Relaxed structures from a DFT study of these cases:
- an N dangling bond (backed by two Si) near the interface of SiO2 on Si3N4 (model 2)
- an N dangling bond (backed by two Si) with added H near the interface of SiO2 on Si3N4 (model 2)

They can include metastable forms and reference structures, such as a clean host or a free molecule. Learned potentials proposed many of the starting structures, and made any amorphous part.

A periodic cell (H17N81O72Si94), relaxed in r2SCAN:
264
Lattice="11.3 0 0 0 11.3 0 -0.2279 0.9257 25.4412" pbc="T T T"
Si 0.746 6.113 0.024
Si 1.496 0.707 0.13
O 9.855 2.302 0.123
O 3.087 3.413 0.102
O 10.483 9.317 0.058
H 6.23 5.446 0.451
H 2.392 9.132 0.645
Si 8.701 1.442 0.894
N 2.175 5.807 0.908
Si 8.056 7.078 0.912
H 7.123 9.277 0.905
O 2.903 0.966 0.951
O 10.882 6.725 0.958
N 0.314 0.177 1.221
H 2.747 6.589 1.209
N 6.844 8.343 1.169
N 7.332 2.561 1.338
N 6.734 5.635 1.32
Si 0.208 9.716 1.266
N 9.434 4.514 1.445
Si 3.089 2.504 1.453
N 1.806 9.085 1.472
H 5.748 0.544 1.822
Si 7.803 4.162 1.891
N 1.574 3.009 2.216
Si 1.742 4.817 2.246
Si 10.225 5.899 2.222
N 5.825 6.263 2.254
Si 6.027 1.887 2.369
N 9.204 0.932 2.485
N 4.491 2.789 2.465
Si 5.851 8.002 2.473
Si 10.775 0.21 2.737
H 5.137 5.643 2.654
N 8.831 6.689 2.831
N 10.741 9.788 2.784
N 4.274 8.572 2.876
Si 2.693 9.198 2.964
H 2.777 0.269 3.133
N 0.373 5.509 3.072
H 10.067 9.138 3.159
N 7.548 4.325 3.563
N 2.765 4.875 3.622
N 2.945 10.772 3.724
N 6.802 1.8 3.944
Si 1.12 2.422 3.883
Si 8.456 1.263 4.005
Si 3.804 3.518 3.954
N 6.439 8.656 4.022
N 0.287 0.912 4.085
Si 8.232 5.769 4.168
N 1.938 8.253 4.194
H 0.995 8.6 4.369
Si 1.208 5.047 4.523
Si 4.796 8.654 4.548
N 2.688 2.365 4.573
Si 6.737 3.376 4.752
N 0.363 3.591 4.925
N 9.196 2.44 5.069
N 5.066 3.758 5.083
N 9.607 5.469 5.24
N 4.228 7.128 5.242
N 8.835 11.259 5.17
N 7.039 6.358 5.298
Si 7.308 8.063 5.355
Si 3.394 11.096 5.383
Si 2.569 7.387 5.52
Si 10.089 3.836 5.635
N 8.984 8.221 5.562
Si 0.425 0.238 5.754
N 1.72 5.897 5.841
N 4.313 9.738 5.771
Si 9.445 9.831 5.949
N 11.191 9.881 5.913
N 4.296 1.066 6.191
Si 2.857 1.977 6.223
Si 5.53 6.665 6.193
N 1.998 0.435 6.276
Si 9.218 1.249 6.295
N 7.376 3.779 6.303
Si 9.579 6.778 6.426
N 6.25 8.2 6.727
Si 4.867 3.837 6.844
N 10.786 1.135 6.911
N 2.065 8.028 7.07
N 3.191 3.432 7.151
N 11.01 7.229 7.219
Si 0.524 8.817 7.155
Si 5.323 9.56 7.196
N 10.187 3.791 7.438
Si 7.228 5.165 7.371
N 5.468 5.426 7.351
Si 1.253 6.459 7.359
N 8.809 10.029 7.531
N 6.145 11.035 7.49
Si 5.039 1.039 7.716
N 8.216 1.419 7.654
N 8.596 6.161 7.694
N 5.636 2.62 7.835
Si 7.309 2.831 7.766
Si 10.85 2.345 8.135
Si 7.7 11.145 8.137
H 9.092 9.326 8.203
N 1.143 2.618 8.636
Si 2.372 3.775 8.605
Si 9.287 4.813 8.598
N 0.148 9.553 8.62
H 11.163 10.522 8.582
N 1.827 5.461 8.676
N 4.577 9.369 8.694
N 7.723 4.119 8.78
H 4.096 8.482 8.891
N 4.267 0.787 9.283
H 7.694 10.981 9.56
N 10.374 1.886 9.832
Si 4.491 10.507 9.947
N 10.118 5.239 10.03
N 3.23 3.417 10.135
Si 2.213 6.392 10.066
N 3.699 7.266 10.055
Si 0.731 2.149 10.249
Si 0.032 8.83 10.157
H 4.585 6.834 10.28
N 1.361 7.825 10.407
Si 3.582 1.761 10.52
N 9.763 8.114 10.59
H 7.077 8.416 10.587
N 1.959 1.139 10.81
N 3.08 10.062 10.933
Si 9.653 6.508 11.065
Si 2.897 8.393 11.107
N 7.849 1.567 11.23
N 0.232 10.168 11.175
N 5.754 10.695 11.152
N 0.725 3.51 11.258
Si 9.507 1.985 11.375
H 7.239 2.365 11.37
Si 8.279 8.662 11.38
N 8.61 10.334 11.444
Si 2.307 3.969 11.52
Si 10.723 4.506 11.525
N 2.257 5.615 11.596
O 8.071 6.312 11.61
Si 1.72 10.952 11.562
Si 7.287 11.346 11.734
Si 10.148 10.634 12.033
N 4.427 1.605 12.108
N 9.53 3.502 12.188
N 10.443 0.985 12.429
O 4.648 5.365 12.415
N 10.733 6.043 12.355
Si 5.105 11.357 12.594
N 3.246 7.869 12.695
Si 3.271 6.187 12.842
O 7.05 3.936 12.94
O 2.693 3.386 12.968
N 8.177 8.257 13.103
Si 7.814 6.583 13.26
N 1.559 11.22 13.308
Si 5.745 4.759 13.432
H 3.59 8.517 13.386
N 6.639 11.394 13.384
Si 3.943 2.54 13.503
Si 8.584 3.898 13.539
O 4.067 10.513 13.485
N 10.305 10.151 13.678
Si -0.052 11.585 13.83
O 6.378 6.191 13.941
N 8.876 5.499 14.123
Si 10.41 6.286 14.068
O 4.961 3.582 14.248
Si 9.18 9.056 14.282
Si 2.903 11.287 14.323
O 2.9 5.771 14.366
O 3.472 1.485 14.625
O 8.771 2.808 14.733
O 10.087 7.756 14.743
O 0.322 5.697 14.954
Si 6.929 11.012 15.041
O 0.068 0.91 15.289
O 8.169 9.935 15.254
Si 1.821 5.577 15.553
O 5.609 10.334 15.715
O 2.879 10.557 15.758
O 7.141 1.109 15.882
Si 8.273 2.231 16.174
O 1.891 4.085 16.178
Si 4.254 10.166 16.566
O 2.164 6.694 16.674
Si 10.961 0.9 16.862
O 9.418 1.367 16.949
O 4.044 8.618 16.943
O 7.812 3.539 17.053
O 3.034 2.04 17.329
Si 1.79 3.055 17.416
O 8.993 6.001 17.421
O 0.467 2.137 17.495
O 0.039 10.743 17.512
O 10.643 8.122 17.561
Si 2.939 7.696 17.683
Si 7.88 4.909 17.944
O 4.341 11.096 17.883
O 6.389 5.586 18.064
Si 10.096 6.792 18.327
O 1.782 8.707 18.325
Si 0.23 9.298 18.272
Si 3.763 1.171 18.469
O 0.091 5.884 18.73
O 3.912 6.79 18.656
O 1.806 3.886 18.797
O 4.952 2.104 19.045
Si 5.241 5.986 19.171
O 8.458 4.584 19.419
O 2.714 0.854 19.681
Si 0.834 4.803 19.698
O 9.421 7.297 19.725
O 4.686 4.614 19.835
O 10.859 9.481 19.764
O 8.767 2.146 20.11
Si 4.942 3.11 20.315
O 10.917 3.895 20.318
Si 9.312 3.674 20.435
O 5.987 6.812 20.364
Si 9.864 8.536 20.671
O 1.867 5.475 20.752
O 6.421 11.797 20.79
Si 7.466 1.726 20.991
O 6.42 2.991 20.989
Si 2.924 1.202 21.254
O 3.725 2.639 21.311
O 8.503 9.205 21.256
O 8.894 4.063 21.946
O 10.739 8.013 21.935
O 3.951 11.401 21.88
O 1.5 1.179 22.031
Si 5.877 6.576 21.973
Si 2.627 6.101 22.06
O 2.072 7.619 22.12
Si 5.542 11.367 22.127
O 4.252 6.323 22.2
O 8.147 1.389 22.428
O 6.057 9.887 22.384
O 6.586 5.246 22.529
Si 7.493 9.166 22.546
O 1.076 9.996 22.549
O 6.852 7.669 22.729
Si 0.81 8.421 22.695
Si 7.869 4.491 23.123
Si 0.766 11.476 23.101
O 2.09 5.141 23.252
O 10.461 11.652 23.361
O 5.863 0.979 23.455
O 8.332 9.968 23.712
Si 7.314 1.645 23.797
O 7.198 3.243 23.924
O 8.767 5.304 24.2
O 0.702 8.064 24.256
Si 9.333 11.061 24.431
O 1.502 11.682 24.542
O 0.987 2.903 24.569
Si 1.516 4.449 24.591
N 8.242 1.03 25.125
N 0.117 5.38 25.09
Si 9.795 4.836 25.394
